Relaxed structures: Pnma PtSi(100) on Imma BaAg2(011)

4 cells of PtSi(100) on 3 of BaAg2(011), with [021] along [31-1]; the film is strained by +2.9% and −2.5% in the plane and −0.1% along its normal. The learned potential PET-MAD placed the film on the substrate, for up to three pairs of terminations. DFT then relaxed up to 6 Å on each side of the interface, with the rest of the substrate held and the rest of the film rigid, and the same atoms of each slab alone.

The interface (24 Ag, 12 Ba, 40 Pt and 40 Si atoms), relaxed in r2SCAN+rVV10:
116
Lattice="-7.4243 -5.7813 0 7.4243 -5.7813 0 0 0 38.4" pbc="T T F"
Ba 0.002 -9.379 7.206
Ba -2.473 -3.597 7.206
Ba 2.477 -3.597 7.206
Ag -4.946 -5.891 7.642
Ag 0.004 -5.891 7.642
Ag 4.953 -5.891 7.642
Ag -2.471 -6.999 8.258
Ag 2.479 -6.999 8.258
Ag 0.004 -1.218 8.258
Ag -2.471 -9.527 9.566
Ag 2.478 -9.527 9.566
Ag 0.003 -3.746 9.566
Ag 0.003 -10.58 10.545
Ag -2.472 -4.798 10.545
Ag 2.478 -4.798 10.545
Ba -4.952 -7.14 10.664
Ba -0.002 -7.14 10.664
Ba 4.947 -7.14 10.664
Ba -0.01 -3.763 12.938
Ba -4.876 -3.859 13.024
Ba 4.87 -3.862 13.028
Ag -2.433 -6.124 13.191
Ag 2.42 -6.121 13.194
Ag -0.003 -0.316 13.157
Ag -0.008 -7.376 14.011
Ag -4.936 -7.268 14.121
Ag 4.921 -7.257 14.13
Ag -0.011 -9.961 15.354
Ag -2.593 -4.086 15.474
Ag 2.574 -4.095 15.477
Ag -0.013 -5.165 15.797
Ag -5.019 -5.289 16.189
Ag 5.001 -5.286 16.215
Ba -0.006 -1.777 16.372
Ba -2.345 -7.571 16.527
Ba 2.316 -7.571 16.522
Si -0.06 -10.299 18.007
Si -3.654 -4.609 18.183
Si 3.548 -4.597 18.166
Si -0.051 -4.709 18.271
Pt -5.676 -5.883 18.974
Pt 5.54 -5.882 18.992
Pt -0.06 -8.196 19.239
Pt -1.927 -5.93 19.212
Pt 1.823 -5.931 19.207
Pt -3.808 -8.217 19.314
Pt 3.69 -8.231 19.318
Pt -0.052 -2.478 19.346
Si -1.911 -9.453 19.965
Si 1.795 -9.46 19.966
Si -1.9 -3.679 20.119
Si 1.804 -3.682 20.114
Si 3.753 -6.442 20.934
Si 0.021 -0.631 20.869
Si -3.716 -6.451 20.955
Si 0.016 -6.484 20.974
Pt -5.525 -5.126 21.906
Pt 5.613 -5.125 21.903
Pt -1.804 -5.159 22.019
Pt 1.895 -5.157 22.015
Pt -3.667 -8.702 22.098
Pt 0.071 -8.714 22.072
Pt -3.615 -2.917 22.102
Pt 0.07 -2.908 22.113
Si -1.803 -7.46 22.931
Si 1.913 -7.455 22.927
Si -1.792 -1.619 22.905
Si 1.904 -1.625 22.91
Si -0.003 -10.359 23.812
Si -3.715 -4.577 23.812
Si -0.003 -4.577 23.812
Si 3.71 -4.577 23.812
Pt -5.572 -5.873 24.748
Pt -1.86 -5.873 24.748
Pt 1.853 -5.873 24.748
Pt 5.565 -5.873 24.748
Pt -3.711 -8.073 24.821
Pt 0.001 -8.073 24.821
Pt 3.713 -8.073 24.821
Pt 0.001 -2.292 24.821
Si -1.853 -9.366 25.754
Si 1.859 -9.366 25.754
Si -1.853 -3.585 25.754
Si 1.859 -3.585 25.754
Si -3.699 -6.519 26.661
Si 0.013 -6.519 26.661
Si 3.726 -6.519 26.661
Si 0.013 -0.738 26.661
Pt -5.553 -5.236 27.508
Pt -1.84 -5.236 27.508
Pt 1.872 -5.236 27.508
Pt 5.584 -5.236 27.508
Pt 0.008 -8.813 27.603
Pt -3.704 -3.031 27.603
Pt 0.008 -3.031 27.603
Pt 3.72 -3.031 27.603
Si -1.852 -7.505 28.621
Si 1.861 -7.505 28.621
Si -1.851 -1.723 28.621
Si 1.861 -1.723 28.621
Si -0.007 -10.351 29.514
Si -3.72 -4.57 29.514
Si -0.007 -4.57 29.514
Si 3.705 -4.57 29.514
Pt -5.578 -5.779 30.324
Pt -1.866 -5.779 30.324
Pt 1.846 -5.779 30.324
Pt 5.558 -5.779 30.324
Pt -3.72 -8.076 30.424
Pt -0.007 -8.076 30.424
Pt 3.705 -8.076 30.424
Pt -0.008 -2.294 30.424
Si -1.86 -9.314 31.198
Si 1.852 -9.314 31.198
Si -1.861 -3.533 31.198
Si 1.852 -3.533 31.198

The strained slab of Pnma PtSi(100) alone (40 Pt and 40 Si atoms), relaxed in r2SCAN+rVV10:
80
Lattice="-7.4243 -5.7813 0 7.4243 -5.7813 0 0 0 25.92" pbc="T T F"
Si -0.096 -10.48 6.457
Si -3.809 -4.696 6.456
Si -0.097 -4.695 6.455
Si 3.616 -4.699 6.457
Pt -5.668 -5.961 7.266
Pt -1.957 -5.96 7.264
Pt 1.753 -5.96 7.265
Pt 5.467 -5.962 7.266
Pt -3.809 -8.289 7.459
Pt -0.098 -8.288 7.457
Pt 3.614 -8.287 7.459
Pt -0.097 -2.505 7.458
Si -1.947 -9.491 8.214
Si 1.764 -9.49 8.214
Si -1.948 -3.708 8.214
Si 1.764 -3.709 8.214
Si -3.704 -6.472 9.082
Si 0.007 -6.473 9.083
Si 3.72 -6.473 9.084
Si 0.008 -0.692 9.083
Pt -5.513 -5.144 10.136
Pt -1.8 -5.144 10.135
Pt 1.912 -5.144 10.135
Pt 5.624 -5.144 10.136
Pt -3.622 -8.711 10.259
Pt 0.09 -8.711 10.259
Pt -3.622 -2.93 10.259
Pt 0.09 -2.931 10.258
Si -1.789 -7.431 11.087
Si 1.923 -7.432 11.088
Si -1.788 -1.651 11.088
Si 1.923 -1.651 11.088
Si -0.005 -10.367 11.989
Si -3.717 -4.586 11.989
Si -0.005 -4.586 11.989
Si 3.707 -4.586 11.989
Pt -5.574 -5.881 12.925
Pt -1.862 -5.881 12.925
Pt 1.85 -5.881 12.925
Pt 5.562 -5.881 12.925
Pt -3.714 -8.082 12.999
Pt -0.002 -8.082 12.999
Pt 3.71 -8.082 12.999
Pt -0.002 -2.3 12.999
Si -1.856 -9.374 13.931
Si 1.856 -9.374 13.931
Si -1.856 -3.593 13.931
Si 1.856 -3.593 13.931
Si -3.701 -6.527 14.838
Si 0.011 -6.527 14.838
Si 3.723 -6.527 14.838
Si 0.011 -0.746 14.838
Pt -5.555 -5.245 15.685
Pt -1.843 -5.245 15.685
Pt 1.869 -5.245 15.685
Pt 5.581 -5.245 15.685
Pt 0.005 -8.821 15.78
Pt -3.707 -3.04 15.78
Pt 0.005 -3.04 15.78
Pt 3.717 -3.04 15.78
Si -1.854 -7.513 16.798
Si 1.858 -7.513 16.798
Si -1.854 -1.732 16.798
Si 1.858 -1.732 16.798
Si -0.01 -10.36 17.692
Si -3.722 -4.579 17.692
Si -0.01 -4.579 17.692
Si 3.702 -4.579 17.692
Pt -5.581 -5.787 18.501
Pt -1.869 -5.787 18.501
Pt 1.843 -5.787 18.501
Pt 5.555 -5.787 18.501
Pt -3.722 -8.084 18.601
Pt -0.01 -8.084 18.601
Pt 3.702 -8.084 18.601
Pt -0.01 -2.303 18.601
Si -1.863 -9.322 19.375
Si 1.849 -9.322 19.375
Si -1.863 -3.541 19.375
Si 1.849 -3.541 19.375
